Relaxed structures: Imma MgB7(010) on I-42d CuGaSe2(101)

2 cells of MgB7(010) on 3 of CuGaSe2(101), with [101] along [1-3-1]; the film is strained by +3.9% and +3.7% in the plane and −1.1% along its normal. The learned potential PET-MAD placed the film on the substrate, for up to three pairs of terminations. DFT then relaxed up to 6 Å on each side of the interface, with the rest of the substrate held and the rest of the film rigid, and the same atoms of each slab alone.

The interface (B224Cu30Ga30Mg32Se60), relaxed in r2SCAN+rVV10:
376
Lattice="8.3915 6.1885 0 -8.3915 6.1885 0 0 0 60.48" pbc="T T F"
Se -6.977 5.305 7.609
Se -1.382 5.305 7.609
Se 4.212 5.305 7.609
Se 1.314 2.914 8.62
Se -1.483 9.103 8.62
Se 4.111 9.103 8.62
Ga -5.987 7.027 8.797
Ga -0.393 7.027 8.797
Ga 5.201 7.027 8.797
Ga -2.809 4.657 9.393
Ga 2.785 4.657 9.393
Ga -0.012 10.845 9.393
Se -4.11 6.612 10.173
Se 1.484 6.612 10.173
Se 7.079 6.612 10.173
Cu 0.112 2.336 10.613
Cu -2.685 8.524 10.613
Cu 2.91 8.524 10.613
Se -1.396 4.105 11.31
Se 4.198 4.105 11.31
Se 1.401 10.294 11.31
Cu -5.627 5.978 11.926
Cu -0.032 5.978 11.926
Cu 5.562 5.978 11.926
Se 1.394 1.666 12.544
Se -1.404 7.855 12.544
Se 4.191 7.855 12.544
Ga -2.797 3.527 13.185
Ga 2.797 3.527 13.185
Ga 0 9.715 13.185
Se -4.217 5.39 13.809
Se 1.377 5.39 13.809
Se 6.971 5.39 13.809
Ga 0 1.065 14.433
Ga -2.797 7.253 14.433
Ga 2.797 7.253 14.433
Se -1.399 2.938 15.076
Se -4.196 9.126 15.076
Se 1.399 9.126 15.076
Cu -5.594 4.791 15.68
Cu 0 4.791 15.68
Cu 5.594 4.791 15.68
Se -6.971 6.654 16.304
Se -1.377 6.654 16.304
Se 4.217 6.654 16.304
Cu -2.797 2.329 16.928
Cu 2.797 2.329 16.928
Cu 0 8.518 16.928
Se -4.196 4.183 17.532
Se 1.399 4.183 17.532
Se -1.399 10.371 17.532
Ga -2.797 6.055 18.175
Ga 2.797 6.055 18.175
Ga 0 12.244 18.175
Se -1.42 1.73 18.799
Se -4.217 7.919 18.799
Se 1.377 7.919 18.799
Ga 0 3.593 19.423
Ga -2.797 9.782 19.423
Ga 2.797 9.782 19.423
Se -6.993 5.466 20.066
Se -1.399 5.466 20.066
Se 4.196 5.466 20.066
Cu -5.594 7.32 20.671
Cu 0 7.32 20.671
Cu 5.594 7.32 20.671
Se 1.42 2.994 21.294
Se -1.377 9.183 21.294
Se 4.217 9.183 21.294
Cu -2.797 4.858 21.918
Cu 2.797 4.858 21.918
Cu 0 11.046 21.918
Se -4.196 6.711 22.523
Se 1.399 6.711 22.523
Se 6.993 6.711 22.523
Ga 0 2.396 23.166
Ga -2.797 8.584 23.166
Ga 2.797 8.584 23.166
Se -1.42 4.259 23.789
Se 4.174 4.259 23.789
Se 1.377 10.447 23.789
Ga -5.594 6.122 24.413
Ga 0 6.122 24.413
Ga 5.594 6.122 24.413
Se 1.399 1.806 25.056
Se -1.399 7.995 25.056
Se 4.196 7.995 25.056
Cu -2.797 3.66 25.661
Cu 2.797 3.66 25.661
Cu 0 9.848 25.661
Se -4.174 5.523 26.285
Se 1.42 5.523 26.285
Se 7.014 5.523 26.285
Cu 2.606 7.522 26.848
Cu 0.021 1.193 26.981
Cu -2.718 7.334 26.957
Se -1.348 3.117 27.512
Se -4.261 9.12 27.469
Se 1.308 9.315 27.721
Ga 5.376 4.964 27.927
Ga -0.055 5.074 28.117
Ga -5.556 4.954 28.249
Se 4.262 6.992 28.52
Se -1.439 6.826 28.921
Se -7.144 6.644 28.974
Ga 2.726 2.325 29.391
Ga -2.683 2.578 29.465
Ga -0.179 8.835 29.71
Se 1.653 4.443 29.811
Se -1.753 10.72 29.867
Se -4.047 4.465 30.279
Cu 3.51 5.864 30.485
Cu 0.073 11.856 31.108
Se -1.06 2.029 31.224
Se -4.268 8.033 31.241
Cu -0.107 4.369 31.315
Se 2.577 7.851 31.363
Cu 4.905 4.175 31.546
Cu -2.365 5.128 31.888
Mg 0.072 7.052 31.902
Cu -0.493 9.524 32.002
Mg 5.498 6.654 32.111
Mg -6.027 5.012 32.626
Mg 2.48 5.064 32.749
B -0.296 11.325 33.148
B -0.484 5.058 33.174
B 3.29 8.144 33.244
B -4.934 8.158 33.204
B -1.645 2.004 33.455
B 4.635 5.053 33.465
B -1.614 8.196 33.526
B -3.775 5.076 33.617
B 6.353 5.114 33.944
B 5.005 8.178 33.924
B -4.452 3.468 34.026
B -2.066 5.066 34.001
B 7.414 6.617 34.019
B -3.302 8.185 33.991
B -0.962 9.826 34.021
B -1.02 3.532 34.071
B 4.007 3.492 34.064
B -1.003 6.595 34.067
B 3.957 6.648 34.095
B -4.41 6.678 34.063
B 2.247 2.944 34.188
B 0.724 4.087 34.218
B -7.615 6.072 34.249
B -6.145 7.208 34.207
B 0.724 6.043 34.251
B 2.214 7.199 34.296
B 2.213 9.152 34.278
B 0.775 10.327 34.278
B -3.458 2.932 35.496
B -1.971 4.096 35.521
B -1.969 6.055 35.525
B 6.45 6.06 35.501
B -3.442 7.228 35.537
B 4.94 7.219 35.515
B -3.436 9.143 35.531
B -1.953 10.325 35.483
B -0.22 0.424 35.679
B 2.13 1.998 35.718
B 3.215 3.502 35.681
B -0.227 3.552 35.683
B 0.843 5.069 35.736
B -0.23 6.598 35.698
B -5.174 6.668 35.689
B 3.208 6.662 35.724
B 3.207 9.688 35.692
B -0.221 9.755 35.674
B 2.124 8.172 35.774
B 0.861 11.29 35.762
B 0.379 1.993 36.349
B -5.778 5.086 36.364
B 2.602 5.077 36.357
B 0.368 8.178 36.365
B -0.817 5.077 36.59
B -4.606 8.184 36.594
B 3.791 8.181 36.599
B -0.796 11.274 36.58
Mg -1.719 1.965 37.463
Mg 1.489 3.536 37.469
Mg -3.7 5.08 37.459
Mg 4.692 5.08 37.459
Mg -6.902 6.632 37.467
Mg 1.489 6.632 37.467
Mg -1.719 8.153 37.463
Mg 1.489 9.724 37.469
B -0.79 5.068 38.323
B -4.632 8.19 38.324
B 3.76 8.19 38.324
B -0.79 11.256 38.323
B 0.364 1.997 38.568
B -5.781 5.076 38.572
B 2.611 5.076 38.572
B 0.364 8.185 38.568
B -0.242 0.406 39.229
B 2.117 1.987 39.197
B 3.201 3.503 39.239
B -0.225 3.569 39.241
B 0.854 5.085 39.196
B -0.242 6.595 39.229
B -5.181 6.664 39.234
B 3.211 6.664 39.234
B 2.117 8.176 39.197
B 3.201 9.691 39.239
B -0.225 9.757 39.241
B 0.854 11.274 39.196
B -3.452 2.951 39.372
B -1.967 4.117 39.376
B -1.966 6.037 39.366
B 6.426 6.037 39.366
B -3.456 7.222 39.365
B 4.936 7.222 39.365
B -3.452 9.14 39.372
B -1.967 10.306 39.376
B 2.233 2.943 40.721
B 0.739 4.13 40.724
B -7.651 6.046 40.713
B 0.74 6.046 40.713
B -6.161 7.213 40.714
B 2.23 7.213 40.714
B 2.233 9.131 40.721
B 0.739 10.319 40.724
B -0.997 6.596 40.847
B 7.395 6.596 40.847
B -4.419 6.663 40.848
B 3.972 6.663 40.848
B -4.434 3.499 40.855
B 3.957 3.499 40.855
B -0.984 3.569 40.855
B -2.08 5.082 40.891
B 6.312 5.082 40.891
B -3.342 8.18 40.89
B 5.05 8.18 40.89
B -0.984 9.758 40.855
B -1.585 1.981 41.515
B -3.833 5.092 41.52
B 4.559 5.092 41.52
B -1.585 8.169 41.515
B -0.437 5.096 41.765
B -4.985 8.162 41.765
B 3.407 8.162 41.765
B -0.437 11.285 41.765
Mg 0.496 1.986 42.611
Mg -2.707 3.538 42.62
Mg -5.915 5.059 42.616
Mg 2.477 5.059 42.616
Mg -2.707 6.63 42.621
Mg 5.685 6.63 42.621
Mg 0.496 8.174 42.611
Mg -2.707 9.726 42.62
B -0.436 5.096 43.476
B -4.986 8.162 43.476
B 3.406 8.162 43.476
B -0.436 11.284 43.476
B -1.585 1.982 43.725
B -3.832 5.091 43.721
B 4.559 5.091 43.721
B -1.585 8.17 43.725
B -2.078 5.082 44.35
B 6.313 5.082 44.35
B -3.342 8.179 44.348
B 5.05 8.179 44.348
B -4.438 3.5 44.382
B 3.954 3.5 44.382
B -0.985 3.569 44.387
B -0.995 6.597 44.392
B 7.397 6.597 44.392
B -4.421 6.663 44.394
B 3.97 6.663 44.394
B -0.985 9.758 44.387
B 2.23 2.943 44.519
B 0.74 4.128 44.518
B -7.648 6.046 44.525
B 0.744 6.046 44.525
B -6.162 7.212 44.528
B 2.229 7.212 44.528
B 2.23 9.131 44.519
B 0.74 10.316 44.518
B -3.455 2.952 45.865
B -1.965 4.118 45.867
B -1.963 6.037 45.874
B 6.429 6.037 45.874
B -3.456 7.224 45.876
B 4.935 7.224 45.876
B -3.455 9.141 45.865
B -1.965 10.307 45.867
B -0.239 0.405 46.007
B 2.116 1.987 46.044
B 3.199 3.502 45.999
B -0.224 3.569 46
B 0.854 5.086 46.043
B -0.239 6.593 46.007
B -5.18 6.663 46.007
B 3.212 6.663 46.007
B 2.116 8.176 46.044
B 3.199 9.691 45.999
B -0.223 9.758 46
B 0.854 11.274 46.043
B 0.363 1.998 46.673
B -5.781 5.075 46.668
B 2.611 5.075 46.668
B 0.363 8.186 46.673
B -0.789 5.068 46.917
B -4.632 8.191 46.917
B 3.759 8.191 46.917
B -0.789 11.256 46.917
Mg -1.719 1.965 47.769
Mg 1.489 3.536 47.774
Mg -3.7 5.08 47.764
Mg 4.692 5.08 47.764
Mg -6.902 6.632 47.773
Mg 1.489 6.632 47.773
Mg -1.719 8.153 47.769
Mg 1.489 9.724 47.774
B -0.791 5.079 48.629
B -4.629 8.183 48.633
B 3.762 8.183 48.633
B -0.791 11.268 48.629
B 0.365 1.99 48.836
B -5.781 5.082 48.835
B 2.611 5.082 48.835
B 0.365 8.178 48.836
B -0.236 0.403 49.521
B 2.132 1.989 49.473
B 3.211 3.516 49.519
B -0.234 3.567 49.507
B 0.855 5.081 49.482
B -0.236 6.592 49.521
B -5.184 6.657 49.523
B 3.207 6.657 49.523
B 2.132 8.177 49.473
B 3.211 9.704 49.519
B -0.234 9.756 49.507
B 0.855 11.27 49.482
B -1.973 4.117 49.64
B -1.973 10.305 49.64
B -3.447 2.953 49.655
B -1.975 6.044 49.654
B 6.417 6.044 49.654
B -3.45 7.213 49.662
B 4.941 7.213 49.662
B -3.447 9.142 49.655
B 2.248 2.972 50.981
B 0.751 4.122 50.994
B -7.638 6.038 50.998
B 0.753 6.038 50.998
B -6.142 7.183 50.983
B 2.249 7.183 50.983
B 2.248 9.16 50.981
B 0.751 10.31 50.994
B -1 3.573 51.13
B -1 9.762 51.13
B -4.429 3.497 51.171
B 3.962 3.497 51.171
B -2.042 5.093 51.249
B 6.349 5.093 51.249
B -1.004 6.579 51.165
B 7.388 6.579 51.165
B -4.418 6.668 51.176
B 3.974 6.668 51.176
B -3.357 8.155 51.234
B 5.035 8.155 51.234
B -3.769 5.11 51.565
B 4.622 5.11 51.565
B -1.673 1.95 51.714
B -1.672 8.138 51.714
B -0.432 5.064 51.913
B -4.989 8.184 51.95
B 3.403 8.184 51.95
B -0.432 11.252 51.913
Mg 0.479 1.999 52.178
Mg 0.479 8.188 52.178
Mg -2.712 3.504 52.882
Mg -2.712 9.693 52.882
